Relaxed structures from a DFT study of Ta(HCl)(NH2) adsorbed on N-terminated ε-TaN(10-11)

They can include metastable forms and reference structures, such as a clean host or a free molecule. Learned potentials proposed many of the starting structures, and made any amorphous part.

A slab (ClH3N49Ta49), relaxed in rev-vdW-DF2 with the first 56 atoms held:
102
Lattice="10.7408 0 0 0 10.4199 0 0 0 27.5" pbc="T T F"
N 3.712 1.023 6
N 9.083 3.628 6
N 3.712 6.233 6
N 9.083 8.838 6
Ta 5.541 0 6.553
Ta 0.17 2.605 6.553
Ta 5.541 5.21 6.553
Ta 0.17 7.815 6.553
Ta 2.224 0 6.961
N 7.594 0.559 6.961
Ta 7.594 2.605 6.961
N 2.224 3.164 6.961
Ta 2.224 5.21 6.961
N 7.594 5.769 6.961
Ta 7.594 7.815 6.961
N 2.224 8.374 6.961
Ta 9.648 0 7.369
Ta 4.277 2.605 7.369
Ta 9.648 5.21 7.369
Ta 4.277 7.815 7.369
N 0.735 1.023 7.922
N 6.106 3.628 7.922
N 0.735 6.233 7.922
N 6.106 8.838 7.922
N 5.292 1.023 8.447
N 10.662 3.628 8.447
N 5.292 6.233 8.447
N 10.662 8.838 8.447
Ta 7.12 0 9
Ta 1.75 2.605 9
Ta 7.12 5.21 9
Ta 1.75 7.815 9
Ta 3.803 0 9.408
N 9.174 0.559 9.408
Ta 9.174 2.605 9.408
N 3.803 3.164 9.408
Ta 3.803 5.21 9.408
N 9.174 5.769 9.408
Ta 9.174 7.815 9.408
N 3.803 8.374 9.408
Ta 0.486 0 9.816
Ta 5.857 2.605 9.816
Ta 0.486 5.21 9.816
Ta 5.857 7.815 9.816
N 2.315 1.023 10.369
N 7.685 3.628 10.369
N 2.315 6.233 10.369
N 7.685 8.838 10.369
N 6.872 1.023 10.894
N 1.501 3.628 10.894
N 6.872 6.233 10.894
N 1.501 8.838 10.894
Ta 8.7 0 11.447
Ta 3.33 2.605 11.447
Ta 8.7 5.21 11.447
Ta 3.33 7.815 11.447
N 0.023 0.558 11.837
Ta 5.396 5.184 11.85
N 5.381 8.363 11.848
Ta 5.386 10.406 11.85
Ta 0.023 2.593 11.85
N 5.382 3.144 11.86
N 0.008 5.77 11.861
Ta 0.026 7.809 11.866
Ta 7.437 2.609 12.265
Ta 2.064 5.208 12.274
Ta 7.431 7.807 12.264
Ta 2.076 10.412 12.277
N 3.897 1.014 12.807
N 9.28 3.626 12.808
N 3.916 6.221 12.79
N 9.255 8.825 12.787
N 8.408 1.012 13.332
N 3.041 3.607 13.336
N 3.066 8.808 13.339
N 8.409 6.213 13.361
Ta 10.27 0.011 13.87
Ta 4.984 2.586 13.938
Ta 10.32 5.217 13.932
Ta 4.982 7.802 13.921
N 1.599 0.571 14.319
Ta 1.502 2.618 14.278
N 7.004 3.182 14.317
Ta 6.864 5.191 14.268
N 1.648 5.804 14.336
Ta 1.571 7.817 14.298
N 6.99 8.373 14.34
Ta 6.865 10.397 14.256
Ta 9.101 2.627 14.612
Ta 3.723 5.251 14.604
Ta 9.046 7.876 14.606
Ta 3.699 10.377 14.702
N 5.418 0.961 15.134
N 0.015 3.597 15.148
N 5.379 6.169 15.17
N 0.013 8.839 15.277
H 9.892 6.358 15.458
Ta 1.034 10.239 16.22
N 3.087 0.213 16.763
H 3.335 1.139 17.133
H 3.479 9.931 17.397
Cl 0.23 10.202 18.408

A slab (ClH3N49Ta49), relaxed in rev-vdW-DF2 with the first 56 atoms held:
102
Lattice="10.7408 0 0 0 10.4199 0 0 0 27.5" pbc="T T F"
N 3.712 1.023 6
N 9.083 3.628 6
N 3.712 6.233 6
N 9.083 8.838 6
Ta 5.541 0 6.553
Ta 0.17 2.605 6.553
Ta 5.541 5.21 6.553
Ta 0.17 7.815 6.553
Ta 2.224 0 6.961
N 7.594 0.559 6.961
Ta 7.594 2.605 6.961
N 2.224 3.164 6.961
Ta 2.224 5.21 6.961
N 7.594 5.769 6.961
Ta 7.594 7.815 6.961
N 2.224 8.374 6.961
Ta 9.648 0 7.369
Ta 4.277 2.605 7.369
Ta 9.648 5.21 7.369
Ta 4.277 7.815 7.369
N 0.735 1.023 7.922
N 6.106 3.628 7.922
N 0.735 6.233 7.922
N 6.106 8.838 7.922
N 5.292 1.023 8.447
N 10.662 3.628 8.447
N 5.292 6.233 8.447
N 10.662 8.838 8.447
Ta 7.12 0 9
Ta 1.75 2.605 9
Ta 7.12 5.21 9
Ta 1.75 7.815 9
Ta 3.803 0 9.408
N 9.174 0.559 9.408
Ta 9.174 2.605 9.408
N 3.803 3.164 9.408
Ta 3.803 5.21 9.408
N 9.174 5.769 9.408
Ta 9.174 7.815 9.408
N 3.803 8.374 9.408
Ta 0.486 0 9.816
Ta 5.857 2.605 9.816
Ta 0.486 5.21 9.816
Ta 5.857 7.815 9.816
N 2.315 1.023 10.369
N 7.685 3.628 10.369
N 2.315 6.233 10.369
N 7.685 8.838 10.369
N 6.872 1.023 10.894
N 1.501 3.628 10.894
N 6.872 6.233 10.894
N 1.501 8.838 10.894
Ta 8.7 0 11.447
Ta 3.33 2.605 11.447
Ta 8.7 5.21 11.447
Ta 3.33 7.815 11.447
Ta 5.383 5.204 11.842
N 0.022 5.78 11.805
N 0.012 0.558 11.868
Ta 0.018 2.6 11.869
N 5.377 3.164 11.856
Ta 0.012 7.814 11.857
N 5.386 8.367 11.858
Ta 5.39 10.406 11.854
Ta 2.065 0.006 12.269
Ta 7.433 2.593 12.251
Ta 2.081 5.194 12.266
Ta 7.453 7.828 12.277
N 3.897 1.019 12.789
N 9.262 3.629 12.788
N 3.923 6.229 12.8
N 9.267 8.845 12.815
N 8.415 6.214 13.303
N 3.044 8.818 13.342
N 8.415 0.988 13.367
N 3.006 3.57 13.364
Ta 4.952 2.628 13.917
Ta 10.363 5.254 13.851
Ta 5.007 7.804 13.948
Ta 10.361 10.418 13.946
N 1.63 0.654 14.32
Ta 1.395 2.669 14.34
N 6.964 3.148 14.264
N 1.658 5.784 14.306
Ta 1.505 7.799 14.257
N 7.007 8.41 14.329
Ta 6.845 10.415 14.262
Ta 7.015 5.161 14.447
Ta 3.717 0.039 14.591
Ta 8.998 2.685 14.615
Ta 3.772 5.235 14.609
Ta 9.074 7.721 14.694
N 0.036 8.774 15.142
N 5.354 0.979 15.163
N 5.408 6.166 15.193
N 10.635 3.746 15.386
Ta 9.251 5.117 16.287
N 8.927 7.151 16.84
Cl 8.222 2.818 17.198
H 7.988 7.335 17.222
H 9.621 7.657 17.406
H 8.636 1.857 18.105

A slab (ClH3N49Ta49), relaxed in rev-vdW-DF2 with the first 56 atoms held:
102
Lattice="10.7408 0 0 0 10.4199 0 0 0 27.5" pbc="T T F"
N 3.712 1.023 6
N 9.083 3.628 6
N 3.712 6.233 6
N 9.083 8.838 6
Ta 5.541 0 6.553
Ta 0.17 2.605 6.553
Ta 5.541 5.21 6.553
Ta 0.17 7.815 6.553
Ta 2.224 0 6.961
N 7.594 0.559 6.961
Ta 7.594 2.605 6.961
N 2.224 3.164 6.961
Ta 2.224 5.21 6.961
N 7.594 5.769 6.961
Ta 7.594 7.815 6.961
N 2.224 8.374 6.961
Ta 9.648 0 7.369
Ta 4.277 2.605 7.369
Ta 9.648 5.21 7.369
Ta 4.277 7.815 7.369
N 0.735 1.023 7.922
N 6.106 3.628 7.922
N 0.735 6.233 7.922
N 6.106 8.838 7.922
N 5.292 1.023 8.447
N 10.662 3.628 8.447
N 5.292 6.233 8.447
N 10.662 8.838 8.447
Ta 7.12 0 9
Ta 1.75 2.605 9
Ta 7.12 5.21 9
Ta 1.75 7.815 9
Ta 3.803 0 9.408
N 9.174 0.559 9.408
Ta 9.174 2.605 9.408
N 3.803 3.164 9.408
Ta 3.803 5.21 9.408
N 9.174 5.769 9.408
Ta 9.174 7.815 9.408
N 3.803 8.374 9.408
Ta 0.486 0 9.816
Ta 5.857 2.605 9.816
Ta 0.486 5.21 9.816
Ta 5.857 7.815 9.816
N 2.315 1.023 10.369
N 7.685 3.628 10.369
N 2.315 6.233 10.369
N 7.685 8.838 10.369
N 6.872 1.023 10.894
N 1.501 3.628 10.894
N 6.872 6.233 10.894
N 1.501 8.838 10.894
Ta 8.7 0 11.447
Ta 3.33 2.605 11.447
Ta 8.7 5.21 11.447
Ta 3.33 7.815 11.447
Ta 0.026 2.581 11.85
N 0.008 5.757 11.849
Ta 0.015 7.8 11.849
N 5.393 8.379 11.838
N 0.011 0.542 11.86
N 5.385 3.167 11.86
Ta 5.393 5.207 11.865
Ta 5.388 10.413 11.857
Ta 2.065 0.007 12.265
Ta 7.442 2.605 12.27
Ta 2.059 5.201 12.264
Ta 7.449 7.803 12.275
N 3.901 1.026 12.806
N 9.284 3.614 12.789
N 3.881 6.231 12.785
N 9.271 8.828 12.802
N 8.407 0.996 13.337
N 3.05 3.618 13.346
N 8.429 6.189 13.345
N 3.028 8.829 13.334
Ta 4.975 2.639 13.942
Ta 10.352 5.192 13.922
Ta 4.894 7.85 13.873
Ta 10.355 10.402 13.939
Ta 6.858 0.028 14.297
N 1.632 0.583 14.322
Ta 1.504 2.595 14.271
N 7.023 3.191 14.339
Ta 6.909 5.204 14.313
N 1.624 5.761 14.344
Ta 1.494 7.785 14.258
N 6.987 8.403 14.302
Ta 3.726 0.04 14.607
Ta 9.096 2.625 14.596
Ta 3.703 5.272 14.59
Ta 9.072 7.763 14.69
N 0.047 8.777 15.136
N 5.372 1.018 15.164
N 0.009 3.563 15.167
N 5.352 6.267 15.304
Ta 6.529 7.608 16.143
N 8.525 7.983 16.84
H 8.83 8.921 17.128
H 9.039 7.294 17.395
Cl 5.612 7.254 18.569
H 6.449 6.559 19.329

A slab (ClH3N49Ta49), relaxed in rev-vdW-DF2 with the first 56 atoms held:
102
Lattice="10.7408 0 0 0 10.4199 0 0 0 27.5" pbc="T T F"
N 3.712 1.023 6
N 9.083 3.628 6
N 3.712 6.233 6
N 9.083 8.838 6
Ta 5.541 0 6.553
Ta 0.17 2.605 6.553
Ta 5.541 5.21 6.553
Ta 0.17 7.815 6.553
Ta 2.224 0 6.961
N 7.594 0.559 6.961
Ta 7.594 2.605 6.961
N 2.224 3.164 6.961
Ta 2.224 5.21 6.961
N 7.594 5.769 6.961
Ta 7.594 7.815 6.961
N 2.224 8.374 6.961
Ta 9.648 0 7.369
Ta 4.277 2.605 7.369
Ta 9.648 5.21 7.369
Ta 4.277 7.815 7.369
N 0.735 1.023 7.922
N 6.106 3.628 7.922
N 0.735 6.233 7.922
N 6.106 8.838 7.922
N 5.292 1.023 8.447
N 10.662 3.628 8.447
N 5.292 6.233 8.447
N 10.662 8.838 8.447
Ta 7.12 0 9
Ta 1.75 2.605 9
Ta 7.12 5.21 9
Ta 1.75 7.815 9
Ta 3.803 0 9.408
N 9.174 0.559 9.408
Ta 9.174 2.605 9.408
N 3.803 3.164 9.408
Ta 3.803 5.21 9.408
N 9.174 5.769 9.408
Ta 9.174 7.815 9.408
N 3.803 8.374 9.408
Ta 0.486 0 9.816
Ta 5.857 2.605 9.816
Ta 0.486 5.21 9.816
Ta 5.857 7.815 9.816
N 2.315 1.023 10.369
N 7.685 3.628 10.369
N 2.315 6.233 10.369
N 7.685 8.838 10.369
N 6.872 1.023 10.894
N 1.501 3.628 10.894
N 6.872 6.233 10.894
N 1.501 8.838 10.894
Ta 8.7 0 11.447
Ta 3.33 2.605 11.447
Ta 8.7 5.21 11.447
Ta 3.33 7.815 11.447
N 0.02 0.572 11.801
Ta 5.384 10.414 11.843
Ta 0.012 2.606 11.859
N 5.387 3.158 11.86
Ta 5.389 5.197 11.852
N 0.015 5.768 11.871
Ta 0.021 7.809 11.869
N 5.376 8.373 11.851
Ta 7.434 7.801 12.248
Ta 7.454 2.618 12.278
Ta 2.065 5.216 12.271
Ta 2.084 10.403 12.263
N 3.926 1.02 12.799
N 9.268 3.636 12.819
N 3.895 6.228 12.79
N 9.265 8.834 12.8
N 8.417 1.001 13.303
N 3.043 3.608 13.343
N 8.418 6.204 13.368
N 3.009 8.78 13.363
Ta 10.373 0.039 13.832
Ta 10.361 5.207 13.948
Ta 4.951 7.836 13.912
Ta 5.007 2.598 13.95
N 1.663 0.567 14.302
Ta 1.506 2.584 14.259
N 7.011 3.204 14.33
Ta 6.849 5.21 14.266
N 1.624 5.869 14.32
Ta 1.399 7.884 14.342
N 6.962 8.358 14.259
Ta 7.009 10.372 14.433
Ta 3.773 0.025 14.607
Ta 3.716 5.249 14.594
Ta 8.978 7.921 14.626
Ta 9.078 2.499 14.701
N 0.035 3.556 15.143
N 5.412 0.956 15.191
N 5.354 6.192 15.159
N 10.64 8.974 15.413
Ta 9.274 10.305 16.285
N 8.865 1.934 16.844
H 7.92 2.127 17.2
H 9.542 2.458 17.416
Cl 8.59 8.721 18.225
H 9.096 9.027 19.436

A slab (ClH3N49Ta49), relaxed in rev-vdW-DF2 with the first 56 atoms held:
102
Lattice="10.7408 0 0 0 10.4199 0 0 0 27.5" pbc="T T F"
N 3.712 1.023 6
N 9.083 3.628 6
N 3.712 6.233 6
N 9.083 8.838 6
Ta 5.541 0 6.553
Ta 0.17 2.605 6.553
Ta 5.541 5.21 6.553
Ta 0.17 7.815 6.553
Ta 2.224 0 6.961
N 7.594 0.559 6.961
Ta 7.594 2.605 6.961
N 2.224 3.164 6.961
Ta 2.224 5.21 6.961
N 7.594 5.769 6.961
Ta 7.594 7.815 6.961
N 2.224 8.374 6.961
Ta 9.648 0 7.369
Ta 4.277 2.605 7.369
Ta 9.648 5.21 7.369
Ta 4.277 7.815 7.369
N 0.735 1.023 7.922
N 6.106 3.628 7.922
N 0.735 6.233 7.922
N 6.106 8.838 7.922
N 5.292 1.023 8.447
N 10.662 3.628 8.447
N 5.292 6.233 8.447
N 10.662 8.838 8.447
Ta 7.12 0 9
Ta 1.75 2.605 9
Ta 7.12 5.21 9
Ta 1.75 7.815 9
Ta 3.803 0 9.408
N 9.174 0.559 9.408
Ta 9.174 2.605 9.408
N 3.803 3.164 9.408
Ta 3.803 5.21 9.408
N 9.174 5.769 9.408
Ta 9.174 7.815 9.408
N 3.803 8.374 9.408
Ta 0.486 0 9.816
Ta 5.857 2.605 9.816
Ta 0.486 5.21 9.816
Ta 5.857 7.815 9.816
N 2.315 1.023 10.369
N 7.685 3.628 10.369
N 2.315 6.233 10.369
N 7.685 8.838 10.369
N 6.872 1.023 10.894
N 1.501 3.628 10.894
N 6.872 6.233 10.894
N 1.501 8.838 10.894
Ta 8.7 0 11.447
Ta 3.33 2.605 11.447
Ta 8.7 5.21 11.447
Ta 3.33 7.815 11.447
N 5.392 8.389 11.836
Ta 5.385 0.003 11.856
N 0.007 0.542 11.864
Ta 0.027 2.579 11.85
N 5.384 3.165 11.854
Ta 5.394 5.206 11.864
N 0.014 5.758 11.854
Ta 0.016 7.802 11.853
Ta 2.058 0.003 12.268
Ta 7.44 2.599 12.272
Ta 2.069 5.205 12.272
Ta 7.449 7.806 12.251
N 3.895 1.028 12.806
N 9.284 3.609 12.79
N 3.895 6.242 12.789
N 9.268 8.833 12.789
N 8.392 0.982 13.344
N 8.444 6.18 13.334
N 3.027 8.833 13.331
N 3.057 3.621 13.355
Ta 4.979 2.639 13.938
Ta 10.37 5.182 13.923
Ta 4.91 7.879 13.877
Ta 10.332 10.395 13.947
N 6.979 8.385 14.215
N 1.619 0.58 14.324
Ta 1.508 2.591 14.267
N 7.021 3.192 14.333
Ta 6.906 5.201 14.289
N 1.653 5.781 14.34
Ta 1.493 7.794 14.282
Ta 6.904 0.039 14.426
Ta 3.713 0.049 14.603
Ta 9.098 2.614 14.595
Ta 3.772 5.302 14.595
Ta 9.073 7.753 14.653
N 5.321 1.052 15.185
N 0.014 3.559 15.163
N 0.001 8.749 15.166
N 5.427 6.298 15.324
Ta 6.645 7.799 16.095
N 6.906 9.775 16.736
H 7.801 10.085 17.126
H 6.157 10.371 17.1
Cl 7.437 6.379 18.122
H 6.596 6.442 19.153
